Relaxed surfaces of AlZn3CuPt9Ni2 (Pmmm)

Miller indices refer to the conventional cell with roughly a = 5.5 Å, b = 5.5 Å, c = 7.3 Å. A slab's termination, or an adsorbate's site, needn't be the most stable one. Unless it was free, the lattice is the bulk crystal's, which may come from another functional.

A (101) slab (4 Al, 4 Cu, 8 Ni, 36 Pt and 12 Zn atoms), relaxed in RPBE with the first 32 atoms held:
64
Lattice="5.6205 0 0 0 18.6258 0 0 0 20.9895" pbc="T T F"
Zn 2.81 1.66 5.831
Zn 0 6.326 5.777
Zn 2.81 10.973 5.831
Zn 0 15.639 5.777
Cu 0 1.621 5.87
Pt 1.369 3.973 5.914
Pt 4.252 3.973 5.914
Cu 0 10.934 5.87
Pt 1.369 13.285 5.914
Pt 4.252 13.285 5.914
Ni 2.81 6.314 5.96
Pt 1.405 8.589 5.969
Pt 4.216 8.589 5.969
Ni 2.81 15.627 5.96
Pt 1.405 17.902 5.969
Pt 4.216 17.902 5.969
Pt 1.383 1.032 8.147
Pt 4.238 1.032 8.147
Al 0 3.397 8.133
Pt 2.81 3.397 8.133
Pt 1.383 5.762 8.119
Pt 4.238 5.762 8.119
Ni 0 8.053 8.133
Zn 2.81 8.053 8.133
Pt 1.383 10.345 8.147
Pt 4.238 10.345 8.147
Al 0 12.71 8.133
Pt 2.81 12.71 8.133
Pt 1.383 15.075 8.119
Pt 4.238 15.075 8.119
Ni 0 17.366 8.133
Zn 2.81 17.366 8.133
Zn 0 0.4 10.336
Ni 2.81 0.416 10.348
Cu 0 5.048 10.327
Pt 1.388 7.4 10.323
Pt 4.232 7.4 10.323
Zn 0 9.713 10.336
Ni 2.81 9.729 10.348
Cu 0 14.361 10.327
Pt 1.388 16.713 10.323
Pt 4.232 16.713 10.323
Pt 1.4 2.702 10.382
Pt 4.221 2.702 10.382
Zn 2.81 5.079 10.367
Pt 1.4 12.015 10.382
Pt 4.221 12.015 10.382
Zn 2.81 14.392 10.367
Ni 0 2.156 12.488
Al 0 6.779 12.508
Pt 1.389 9.18 12.519
Pt 4.232 9.18 12.519
Ni 0 11.469 12.488
Al 0 16.092 12.508
Pt 1.389 18.493 12.519
Pt 4.232 18.493 12.519
Pt 1.384 4.463 12.55
Pt 4.236 4.463 12.55
Pt 1.384 13.776 12.55
Pt 4.236 13.776 12.55
Zn 2.81 2.132 12.699
Pt 2.81 6.808 12.658
Zn 2.81 11.445 12.699
Pt 2.81 16.121 12.658

A (101) slab with H added as an adsorbate (4 Al, 4 Cu, 1 H, 8 Ni, 36 Pt and 12 Zn atoms, net moment 0.1 μB), relaxed in RPBE with the first 32 atoms held:
65
Lattice="5.6205 0 0 0 18.6258 0 0 0 20.9895" pbc="T T F"
Zn 2.81 2.17 5.778
Pt 2.81 6.842 5.82
Zn 2.81 11.483 5.778
Pt 2.81 16.155 5.82
Pt 1.386 4.501 5.913
Pt 4.234 4.501 5.913
Pt 1.389 9.218 5.939
Pt 4.231 9.218 5.939
Pt 1.386 13.814 5.913
Pt 4.234 13.814 5.913
Pt 1.389 18.53 5.939
Pt 4.231 18.53 5.939
Ni 0 2.194 5.968
Al 0 6.817 5.959
Ni 0 11.507 5.968
Al 0 16.13 5.959
Zn 0 0.439 8.115
Ni 2.81 0.439 8.115
Pt 1.383 2.744 8.084
Pt 4.238 2.744 8.084
Cu 0 5.095 8.115
Zn 2.81 5.095 8.115
Pt 1.383 7.447 8.147
Pt 4.238 7.447 8.147
Zn 0 9.752 8.115
Ni 2.81 9.752 8.115
Pt 1.383 12.057 8.084
Pt 4.238 12.057 8.084
Cu 0 14.408 8.115
Zn 2.81 14.408 8.115
Pt 1.383 16.76 8.147
Pt 4.238 16.76 8.147
Pt 1.385 1.088 10.332
Pt 4.235 1.088 10.332
Pt 2.81 3.434 10.336
Ni 0 8.07 10.32
Zn 2.81 8.084 10.314
Pt 1.389 10.393 10.327
Pt 4.232 10.393 10.327
Al 0 12.731 10.343
Pt 2.81 12.745 10.309
Ni 0 17.389 10.318
Zn 2.81 17.408 10.309
Al 0 3.428 10.367
Pt 1.372 5.788 10.352
Pt 4.248 5.788 10.352
Pt 1.371 15.116 10.356
Pt 4.249 15.116 10.356
Ni 2.81 6.327 12.48
Pt 1.405 8.6 12.482
Pt 4.216 8.6 12.482
Pt 1.371 13.294 12.545
Pt 4.25 13.294 12.545
Ni 2.81 15.629 12.505
Pt 1.405 17.898 12.478
Pt 4.215 17.898 12.478
Cu 0 1.598 12.633
Zn 2.81 1.646 12.646
Pt 1.379 3.962 12.606
Pt 4.242 3.962 12.606
Cu 0 10.94 12.606
Zn 2.81 10.985 12.642
Zn 0 6.338 12.676
Zn 0 15.643 12.708
H 0 3.501 13.665

A (101) slab with H added as an adsorbate (4 Al, 4 Cu, 1 H, 8 Ni, 36 Pt and 12 Zn atoms, net moment 0.2 μB), relaxed in RPBE with the first 32 atoms held:
65
Lattice="5.6205 0 0 0 18.6258 0 0 0 20.9895" pbc="T T F"
Zn 2.81 2.17 5.778
Pt 2.81 6.842 5.82
Zn 2.81 11.483 5.778
Pt 2.81 16.155 5.82
Pt 1.386 4.501 5.913
Pt 4.234 4.501 5.913
Pt 1.389 9.218 5.939
Pt 4.231 9.218 5.939
Pt 1.386 13.814 5.913
Pt 4.234 13.814 5.913
Pt 1.389 18.53 5.939
Pt 4.231 18.53 5.939
Ni 0 2.194 5.968
Al 0 6.817 5.959
Ni 0 11.507 5.968
Al 0 16.13 5.959
Zn 0 0.439 8.115
Ni 2.81 0.439 8.115
Pt 1.383 2.744 8.084
Pt 4.238 2.744 8.084
Cu 0 5.095 8.115
Zn 2.81 5.095 8.115
Pt 1.383 7.447 8.147
Pt 4.238 7.447 8.147
Zn 0 9.752 8.115
Ni 2.81 9.752 8.115
Pt 1.383 12.057 8.084
Pt 4.238 12.057 8.084
Cu 0 14.408 8.115
Zn 2.81 14.408 8.115
Pt 1.383 16.76 8.147
Pt 4.238 16.76 8.147
Pt 1.386 1.074 10.33
Pt 4.234 1.074 10.33
Al 0 3.419 10.34
Pt 2.81 3.428 10.311
Ni 0 8.076 10.321
Zn 2.81 8.092 10.317
Pt 1.388 10.397 10.329
Pt 4.232 10.397 10.329
Al 0 12.736 10.338
Pt 2.81 12.751 10.305
Ni 0 17.394 10.324
Zn 2.81 17.409 10.344
Pt 1.371 5.801 10.352
Pt 4.25 5.801 10.352
Pt 1.373 15.123 10.358
Pt 4.247 15.123 10.358
Pt 1.372 3.996 12.543
Pt 4.248 3.996 12.543
Ni 2.81 6.335 12.499
Pt 1.405 8.607 12.486
Pt 4.215 8.607 12.486
Pt 1.371 13.291 12.537
Pt 4.25 13.291 12.537
Ni 2.81 15.61 12.548
Pt 1.382 17.926 12.538
Pt 4.239 17.926 12.538
Cu 0 1.651 12.592
Zn 2.81 1.681 12.638
Cu 0 10.942 12.61
Zn 2.81 10.984 12.647
Zn 0 6.348 12.699
Zn 0 15.644 12.702
H 2.81 17.277 13.446

A (101) slab with H added as an adsorbate (4 Al, 4 Cu, 1 H, 8 Ni, 36 Pt and 12 Zn atoms, net moment 0.3 μB), relaxed in RPBE with the first 32 atoms held:
65
Lattice="5.6205 0 0 0 18.6258 0 0 0 20.9895" pbc="T T F"
Zn 2.81 1.66 5.831
Zn 0 6.326 5.777
Zn 2.81 10.973 5.831
Zn 0 15.639 5.777
Cu 0 1.621 5.87
Pt 1.369 3.973 5.914
Pt 4.252 3.973 5.914
Cu 0 10.934 5.87
Pt 1.369 13.285 5.914
Pt 4.252 13.285 5.914
Ni 2.81 6.314 5.96
Pt 1.405 8.589 5.969
Pt 4.216 8.589 5.969
Ni 2.81 15.627 5.96
Pt 1.405 17.902 5.969
Pt 4.216 17.902 5.969
Pt 1.383 1.032 8.147
Pt 4.238 1.032 8.147
Al 0 3.397 8.133
Pt 2.81 3.397 8.133
Pt 1.383 5.762 8.119
Pt 4.238 5.762 8.119
Ni 0 8.053 8.133
Zn 2.81 8.053 8.133
Pt 1.383 10.345 8.147
Pt 4.238 10.345 8.147
Al 0 12.71 8.133
Pt 2.81 12.71 8.133
Pt 1.383 15.075 8.119
Pt 4.238 15.075 8.119
Ni 0 17.366 8.133
Zn 2.81 17.366 8.133
Cu 0 5.053 10.319
Pt 1.388 7.406 10.323
Pt 4.233 7.406 10.323
Zn 0 9.718 10.337
Ni 2.81 9.736 10.349
Cu 0 14.373 10.326
Pt 1.388 16.734 10.318
Pt 4.232 16.734 10.318
Zn 0 0.408 10.375
Ni 2.81 0.415 10.361
Pt 1.398 2.705 10.386
Pt 4.223 2.705 10.386
Zn 2.81 5.085 10.359
Pt 1.399 12.02 10.381
Pt 4.221 12.02 10.381
Zn 2.81 14.396 10.362
Ni 0 2.199 12.536
Pt 1.383 4.492 12.534
Pt 4.238 4.492 12.534
Al 0 6.801 12.508
Pt 1.388 9.197 12.519
Pt 4.232 9.197 12.519
Ni 0 11.476 12.487
Pt 1.381 13.783 12.545
Pt 4.239 13.783 12.545
Al 0 16.107 12.497
Pt 2.81 16.119 12.619
Pt 1.406 18.492 12.592
Pt 4.214 18.492 12.592
Zn 2.81 2.154 12.691
Pt 2.81 6.83 12.655
Zn 2.81 11.46 12.699
H 0 0.631 13.462

A (101) slab with OH added as an adsorbate (4 Al, 4 Cu, 1 H, 8 Ni, 1 O, 36 Pt and 12 Zn atoms, net moment 0.2 μB), relaxed in RPBE with the first 32 atoms held:
66
Lattice="5.6205 0 0 0 18.6258 0 0 0 20.9895" pbc="T T F"
Zn 2.81 1.66 5.831
Zn 0 6.326 5.777
Zn 2.81 10.973 5.831
Zn 0 15.639 5.777
Cu 0 1.621 5.87
Pt 1.369 3.973 5.914
Pt 4.252 3.973 5.914
Cu 0 10.934 5.87
Pt 1.369 13.285 5.914
Pt 4.252 13.285 5.914
Ni 2.81 6.314 5.96
Pt 1.405 8.589 5.969
Pt 4.216 8.589 5.969
Ni 2.81 15.627 5.96
Pt 1.405 17.902 5.969
Pt 4.216 17.902 5.969
Pt 1.383 1.032 8.147
Pt 4.238 1.032 8.147
Al 0 3.397 8.133
Pt 2.81 3.397 8.133
Pt 1.383 5.762 8.119
Pt 4.238 5.762 8.119
Ni 0 8.053 8.133
Zn 2.81 8.053 8.133
Pt 1.383 10.345 8.147
Pt 4.238 10.345 8.147
Al 0 12.71 8.133
Pt 2.81 12.71 8.133
Pt 1.383 15.075 8.119
Pt 4.238 15.075 8.119
Ni 0 17.366 8.133
Zn 2.81 17.366 8.133
Zn 0 0.401 10.338
Cu 0 5.071 10.342
Pt 1.37 7.402 10.336
Pt 4.252 7.404 10.334
Zn 0 9.719 10.323
Ni 2.81 9.729 10.331
Cu 0 14.366 10.326
Pt 1.388 16.716 10.323
Pt 4.233 16.717 10.323
Ni 2.81 0.419 10.351
Pt 1.397 2.703 10.371
Pt 4.222 2.703 10.372
Zn 2.811 5.091 10.351
Pt 1.4 12.024 10.381
Pt 4.22 12.023 10.381
Zn 2.811 14.396 10.367
Ni 0.001 2.161 12.483
Pt 1.395 4.447 12.524
Pt 4.227 4.444 12.525
Pt 1.408 9.228 12.48
Pt 4.214 9.231 12.481
Ni 0.001 11.483 12.483
Pt 1.383 13.795 12.548
Pt 4.238 13.794 12.548
Al 0 16.105 12.51
Pt 1.387 18.499 12.521
Pt 4.234 18.499 12.521
Pt 2.814 6.808 12.594
Zn 2.81 2.123 12.705
Zn 2.81 11.493 12.721
Pt 2.811 16.133 12.656
Al 5.614 6.8 12.836
O 5.547 7.015 14.588
H 0.739 6.978 15.115

A (101) slab with OH added as an adsorbate (4 Al, 4 Cu, 1 H, 8 Ni, 1 O, 36 Pt and 12 Zn atoms, net moment 0.1 μB), relaxed in RPBE with the first 32 atoms held:
66
Lattice="5.6205 0 0 0 18.6258 0 0 0 20.9895" pbc="T T F"
Zn 2.81 2.17 5.778
Pt 2.81 6.842 5.82
Zn 2.81 11.483 5.778
Pt 2.81 16.155 5.82
Pt 1.386 4.501 5.913
Pt 4.234 4.501 5.913
Pt 1.389 9.218 5.939
Pt 4.231 9.218 5.939
Pt 1.386 13.814 5.913
Pt 4.234 13.814 5.913
Pt 1.389 18.53 5.939
Pt 4.231 18.53 5.939
Ni 0 2.194 5.968
Al 0 6.817 5.959
Ni 0 11.507 5.968
Al 0 16.13 5.959
Zn 0 0.439 8.115
Ni 2.81 0.439 8.115
Pt 1.383 2.744 8.084
Pt 4.238 2.744 8.084
Cu 0 5.095 8.115
Zn 2.81 5.095 8.115
Pt 1.383 7.447 8.147
Pt 4.238 7.447 8.147
Zn 0 9.752 8.115
Ni 2.81 9.752 8.115
Pt 1.383 12.057 8.084
Pt 4.238 12.057 8.084
Cu 0 14.408 8.115
Zn 2.81 14.408 8.115
Pt 1.383 16.76 8.147
Pt 4.238 16.76 8.147
Pt 1.377 1.094 10.317
Pt 4.219 1.074 10.338
Pt 2.814 3.438 10.31
Al 5.614 3.429 10.338
Ni 0.002 8.081 10.317
Zn 2.812 8.095 10.313
Pt 1.392 10.4 10.331
Pt 4.234 10.394 10.326
Al 0.011 12.734 10.329
Pt 2.816 12.756 10.289
Zn 2.806 17.398 10.325
Ni 5.604 17.397 10.316
Pt 1.37 5.81 10.352
Pt 4.25 5.809 10.353
Pt 1.376 15.128 10.383
Pt 4.253 15.129 10.398
Pt 1.367 4.022 12.54
Pt 4.244 4.026 12.548
Ni 2.81 6.34 12.503
Pt 1.408 8.594 12.483
Pt 4.22 8.601 12.484
Pt 1.404 13.234 12.544
Pt 4.281 13.2 12.503
Pt 1.359 17.984 12.462
Pt 4.165 18.075 12.484
Cu 0.001 1.702 12.602
Cu 0.024 10.907 12.627
Ni 2.705 15.638 12.561
Zn 2.777 1.737 12.66
Zn 0.001 6.352 12.716
Zn 2.818 10.945 12.666
Zn 0.115 15.593 12.754
O 4.064 16.243 13.892
H 3.906 16.437 14.83
